Relaxed structures: amorphous Co53Fe27B20

A learned potential made each cell by melting and quenching, and DFT then relaxed it at 0 K.

A cell of the glass, with its volume free (B20Co52Fe27), relaxed in r2SCAN:
99
Lattice="9.991 0 0 0 9.991 0 0 0 9.991" pbc="T T T"
Co 0.546 7.765 0.045
Co 4.054 8.765 0.107
Fe 7.95 3.723 0.21
Co 3.555 6.118 0.331
B 8.023 9.962 0.293
Fe 8.14 7.871 0.445
Co 9.576 5.587 0.524
B 2.442 7.735 0.547
Fe 5.77 6.985 0.681
Co 6.099 9.531 0.666
B 8.217 1.636 0.905
Fe 9.96 0.27 1.145
Co 1.796 4.318 1.124
Co 5.64 4.611 1.119
Co 0.051 2.813 1.304
Co 6.062 1.913 1.423
Co 3.897 2.947 1.416
Co 2.037 1.511 1.538
Co 1.822 9.022 1.87
Fe 7.64 5.573 1.961
Co 1.725 6.493 2.008
Co 4.112 0.29 2.162
Co 4.104 7.736 2.225
Fe 9.513 7.431 2.276
Co 7.907 0.134 2.391
Co 3.739 5.043 2.513
Co 6.889 7.834 2.494
Co 7.971 2.871 2.553
B 5.94 9.569 2.699
Fe 9.902 4.616 3.014
Co 1.957 3.195 3.337
Fe 9.956 1.6 3.353
Co 5.975 3.76 3.417
B 1.354 7.914 3.398
Fe 5.572 6.2 3.527
B 2.905 8.737 3.513
Co 4.159 2.219 3.644
B 1.996 5.197 3.555
Co 2.246 0.622 3.788
B 7.951 4.475 3.835
Co 9.755 9.184 3.806
Fe 6.378 1.254 3.897
Co 3.048 6.757 4.226
Fe 8.125 6.617 4.29
Fe 4.752 8.923 4.336
Co 0.479 6.522 4.476
Co 7.074 8.798 4.681
B 8.46 0.444 4.776
B 0.502 2.993 4.914
Fe 8.321 2.54 4.974
Fe 4.12 4.587 5.022
Co 1.625 8.503 5.25
Co 6.834 4.943 5.415
Co 9.281 4.617 5.509
Co 1.743 4.673 5.509
Co 0.57 0.846 5.621
Fe 2.485 2.427 5.573
B 2.523 0.216 5.722
Co 5.756 2.884 5.709
Fe 4.529 0.916 5.794
Co 5.025 6.808 5.78
Fe 9.097 8.609 6.099
B 9.053 6.443 6.24
B 2.854 7.01 6.205
Fe 6.858 0.55 6.262
B 5.711 8.663 6.438
Co 3.637 8.775 6.586
Co 7.179 6.981 6.776
Co 0.98 6.58 6.871
Co 8.873 0.904 7.084
Fe 0.403 2.988 7.086
Fe 7.571 3.044 7.328
Co 3.398 5.459 7.325
Fe 4.091 2.923 7.373
Co 5.703 4.96 7.354
Co 2.628 1.033 7.528
B 2.236 3.854 7.456
Fe 1.205 9.032 7.478
B 5.781 1.806 7.57
Fe 8.993 4.88 7.923
Co 5.186 9.934 8.024
B 0.725 1.052 8.236
Fe 5.004 7.378 8.23
Co 9.167 7.194 8.267
Fe 7.188 8.756 8.377
B 3.317 9.365 8.393
Co 2.568 7.449 8.505
Co 1.43 5.181 8.805
Co 9.389 9.573 8.886
Co 6.977 1.261 9.126
Co 9.245 2.115 9.096
Fe 5.811 3.34 9.147
B 5.136 5.442 9.232
Co 7.18 5.86 9.175
Co 1.75 2.565 9.297
Co 3.567 4.032 9.341
B 0.122 3.847 9.505
Co 1.873 9.951 9.645
Fe 4.157 1.287 9.704

A cell of the glass, with its volume free (B20Co54Fe27), relaxed in r2SCAN:
101
Lattice="10.0536 0 0 0 10.0536 0 0 0 10.0536" pbc="T T T"
Co 0.535 10.036 -0.001
Co 0.363 4.691 0.106
Fe 0.764 7.382 0.143
Fe 8.613 8.586 0.146
Co 6.589 9.643 0.119
Co 4.752 5.118 0.247
Fe 8.331 3.371 0.662
Fe 4.269 8.862 0.902
Co 2.466 1.55 1.076
Co 2.823 6.635 1.224
Fe 8.625 0.942 1.38
Co 2.617 4.266 1.445
Co 2.015 9.033 1.502
Co 6.519 4.646 1.589
Fe 4.686 2.839 1.692
Co 0.65 3.051 1.83
B 1.016 5.633 1.791
Co 9.332 6.932 1.758
Co 5.857 0.641 1.925
B 7.379 6.517 1.874
Co 5.322 6.92 1.854
Co 7.177 8.546 2.32
Co 9.833 9.063 2.341
Fe 8.93 4.823 2.494
Co 7.129 2.506 2.608
B 5.1 8.815 2.792
Fe 0.957 0.961 2.917
Co 3.563 0.31 3.017
Fe 4.112 5.331 3.062
Co 3.389 7.798 3.16
Co 2.894 2.658 3.296
Co 1.146 7.113 3.252
B 5.08 1.781 3.472
Co 8.195 0.235 3.624
Co 9.292 2.704 3.57
Co 1.29 4.629 3.594
B 1.843 9.11 3.557
Fe 6.787 5.586 3.758
Fe 8.516 7.27 3.933
Co 5.491 3.635 4.122
Co 5.782 0.014 4.169
B 7.719 3.769 4.175
Co 5.607 7.486 4.259
Co 9.219 5.11 4.782
Fe 0.107 8.906 4.863
Co 9.757 1.101 5.029
Co 3.248 4.261 4.975
Fe 2.01 0.481 5.136
Fe 6.916 1.902 5.084
B 0.389 6.816 5.056
Fe 3.831 9.006 5.139
Fe 4.065 1.802 5.323
Co 1.396 2.818 5.321
Co 3.135 6.645 5.305
Fe 7.361 8.814 5.388
B 7.055 6.616 5.67
Co 5.144 5.516 5.797
Co 7.151 4.367 6.044
Co 9.137 3.068 6.122
Co 1.19 5.252 6.077
B 5.29 3.353 6.166
Co 8.939 7.068 6.396
Co 5.702 0.149 6.567
Co 8.294 0.47 6.609
Co 5.381 7.815 6.578
Fe 1.593 8.031 6.588
B 2.511 1.891 6.793
B 9.192 5.073 6.828
Fe 0.575 0.936 7.236
Co 3.232 3.927 7.199
Co 3.212 9.921 7.25
Co 6.957 2.285 7.446
B 2.431 6.186 7.363
Fe 4.58 1.898 7.703
Co 7.101 6.072 7.743
Fe 0.844 3.581 7.815
B 9.012 2.196 7.895
Fe 7.269 8.704 7.914
Co 4.356 6.301 7.968
Co 9.744 8.84 7.966
Fe 5.525 4.24 8.098
Co 0.356 6.144 8.209
Co 8.52 4.062 8.396
B 1.565 9.492 8.37
B 6.228 0.616 8.489
B 8.638 7.207 8.487
Co 4.881 8.805 8.599
Co 2.267 1.557 8.749
Co 2.634 7.853 8.906
Co 8.351 0.724 9.015
Fe 2.493 5.303 9.258
B 6.834 4.731 9.541
Co 3.774 3.192 9.587
Co 0.052 2.227 9.659
B 2.766 9.832 9.667
Co 4.469 0.903 9.849
Fe 6.362 7.103 9.792
Fe 6.302 2.428 9.862
B 1.796 3.227 9.922
B 4.247 7.045 9.874
Fe 8.41 5.904 10.032

A cell of the glass, with its volume free (B20Co52Fe27), relaxed in r2SCAN:
99
Lattice="9.9796 0 0 0 9.9796 0 0 0 9.9796" pbc="T T T"
Co 6.658 2.43 0.031
Co 0.726 2.813 0.138
B 2.159 1.43 0.156
Fe 6.549 8.295 0.241
Co 5.333 4.453 0.347
Co 1.819 7.845 0.264
Co 0.404 0.198 0.451
Co 7.919 0.271 0.46
Co 7.364 5.805 0.464
B 5.983 0.468 0.631
Fe 3.296 3.22 0.662
Fe 3.285 5.752 0.673
B 4.208 7.715 0.699
Fe 9.028 7.745 0.699
Fe 2.775 9.701 1.157
Fe 9.347 4.81 1.256
Co 8.646 2.489 1.44
B 5.319 2.985 1.701
Co 1.635 4.337 1.875
Co 4.959 9.272 1.861
B 9.076 9.503 1.897
Co 0.846 6.638 1.975
Fe 5.566 6.624 2.044
Co 1.361 1.607 2.171
Fe 7.014 4.117 2.34
Fe 6.639 1.462 2.405
Co 4.021 1.701 2.439
Co 3.164 7.517 2.388
Co 4.152 4.51 2.642
Co 8.046 6.335 2.691
Fe 0.958 9.002 2.685
Co 7.236 9.146 2.688
B 9.08 8.009 2.837
Co 9.104 1.065 3.248
Co 9.836 3.377 3.195
B 9.905 5.315 3.28
Co 3.101 9.831 3.471
Fe 2.409 3.024 3.705
B 3.946 6.248 3.816
Co 2.069 5.606 3.856
Fe 5.291 2.943 4.047
Co 4.893 8.004 4.136
Fe 5.409 0.297 4.235
Fe 5.843 5.491 4.284
Co 0.02 6.972 4.328
Co 7.634 2.673 4.392
B 7.483 0.412 4.495
Fe 7.232 7.652 4.49
Co 9.111 9.133 4.535
Fe 1.165 0.771 4.568
Fe 2.302 7.977 4.573
Co 8.162 5.049 4.723
B 9.752 2.565 4.95
Co 3.603 1.694 5.195
Co 3.696 4.255 5.233
Fe 0.512 4.574 5.317
B 3.525 9.667 5.444
Co 8.962 1.039 5.928
Co 3.765 6.518 5.875
Co 6.247 3.998 6.12
Fe 6.36 1.485 6.192
Co 1.471 2.542 6.161
Fe 8.92 7.223 6.349
Fe 1.378 6.656 6.384
Co 5.144 8.86 6.376
B 2.066 0.571 6.544
Co 6.316 6.597 6.488
Co 0.487 9.15 6.473
Co 8.684 3.325 6.643
Co 7.507 9.158 6.585
B 7.891 5.316 6.729
B 3.677 3.022 6.786
Co 2.772 8.553 6.946
Co 2.197 4.647 7.182
Co 3.969 0.828 7.339
B 4.564 7.315 7.535
Co 9.71 5.317 7.591
Fe 4.443 4.942 7.69
B 6.944 2.906 7.787
Co 0.361 1.436 7.992
B 0.68 3.537 7.97
B 6.148 8.134 8.027
Co 7.988 1.367 8.064
Co 5.045 2.767 8.286
Co 6.767 4.774 8.351
Co 2.87 6.664 8.437
Co 7.83 7.003 8.408
Fe 6.094 0.265 8.486
Co 2.543 2.543 8.461
Co 0.445 7.431 8.477
Fe 9.038 9.284 8.464
Fe 1.987 9.864 8.662
Fe 4.253 8.824 9.012
Fe 8.741 3.689 9.112
Co 5.314 6.573 9.277
Co 1.229 5.124 9.51
B 9.265 5.926 9.452
B 9.106 1.606 9.642
Co 4.202 1.122 9.857

A cell of the glass, with its volume free (B20Co54Fe27), relaxed in r2SCAN:
101
Lattice="10.0633 0 0 0 10.0633 0 0 0 10.0633" pbc="T T T"
Co 2.175 7.057 0.011
Fe 2.087 9.724 0.076
Fe 8.002 9.336 0.225
B 5.714 9.572 0.376
Co 4.02 0.991 0.514
Co 4.091 8.433 0.488
Co 6.469 4.89 0.843
Co 4.698 3.256 0.923
Co 8.119 7.012 0.946
Co 4.261 5.993 0.989
Co 2.089 2.134 1.09
Fe 8.127 3.029 1.068
Co 0.322 5.934 1.056
Fe 9.952 1.091 1.577
Fe 2.486 4.485 1.568
Fe 0.492 8.536 1.653
B 2.541 8.465 1.71
Co 6.24 8.309 2.019
Co 7.519 0.94 2.167
Co 5.256 0.33 2.299
Fe 0.187 3.635 2.259
Co 2.144 6.7 2.445
Co 2.731 0.283 2.506
Fe 8.222 5.116 2.522
Co 8.479 8.821 2.544
B 4.447 4.416 2.627
B 9.381 6.935 2.594
Co 5.859 6.071 2.808
Co 4.123 8.052 2.944
Co 3.926 2.388 2.987
Fe 6.32 3.458 2.953
B 3.819 5.954 3.149
Co 1.335 1.987 3.446
Co 0.543 5.531 3.489
Co 8.649 2.626 3.699
Co 1.961 8.667 3.847
Fe 9.599 0.122 3.945
Fe 2.546 4.266 4.038
Fe 7.64 7.149 4.019
B 6.885 5.095 4.229
Co 6.852 9.485 4.174
Co 6.1 1.635 4.343
Co 4.316 0.025 4.46
B 0.394 3.636 4.453
Fe 0.001 7.616 4.508
B 2.967 1.541 4.566
Fe 4.853 5.045 4.801
Co 2.853 6.677 4.862
Co 5.273 7.626 4.931
B 0.057 1.841 5.028
Co 8.715 5.135 4.961
Co 1.612 0.255 5.339
Co 4.335 2.826 5.434
Co 8.058 1.267 5.58
Co 6.856 3.56 5.598
Co 1.805 2.701 5.79
B 1.605 8.169 5.846
Fe 0.811 5.394 5.91
B 6.981 7.994 5.944
Co 8.626 9.082 5.935
B 8.527 6.948 6.039
Co 9.384 3.303 6.195
Fe 6.673 5.943 6.246
Co 3.599 8.768 6.273
B 4.382 6.437 6.423
Co 6.015 9.808 6.358
Fe 2.964 4.852 6.589
Co 3.48 1.026 6.699
Fe 0.145 1.126 7.043
Co 0.107 7.479 7.007
Co 5.937 1.891 7.079
B 7.839 2.527 7.156
Co 5.078 4.346 7.325
Co 2.433 7.027 7.331
B 3.191 2.979 7.362
Fe 8.814 5.259 7.517
Co 5.468 7.809 7.497
Co 1.675 9.356 7.712
Co 1.07 3.627 7.766
B 9.622 9.239 7.765
Fe 7.946 0.494 7.979
Fe 7.858 7.897 8.011
Fe 4.379 9.959 8.524
Co 0.908 5.694 8.618
Co 2.09 1.67 8.654
Co 9.117 2.628 8.669
Fe 6.66 5.764 8.703
Fe 4.157 6.28 8.688
B 3.202 8.298 8.689
B 6.397 9.372 8.725
Co 4.474 2.392 8.763
Fe 6.86 3.34 8.909
Co 3.013 4.2 9.247
Co 10.054 0.327 9.39
B 5.087 4.43 9.385
Fe 10.034 7.819 9.408
Co 6.377 1.22 9.799
Co 8.739 4.95 9.828
Co 6.162 7.632 9.846
Fe 0.671 3.594 10.037
B 8.386 1.311 10.06
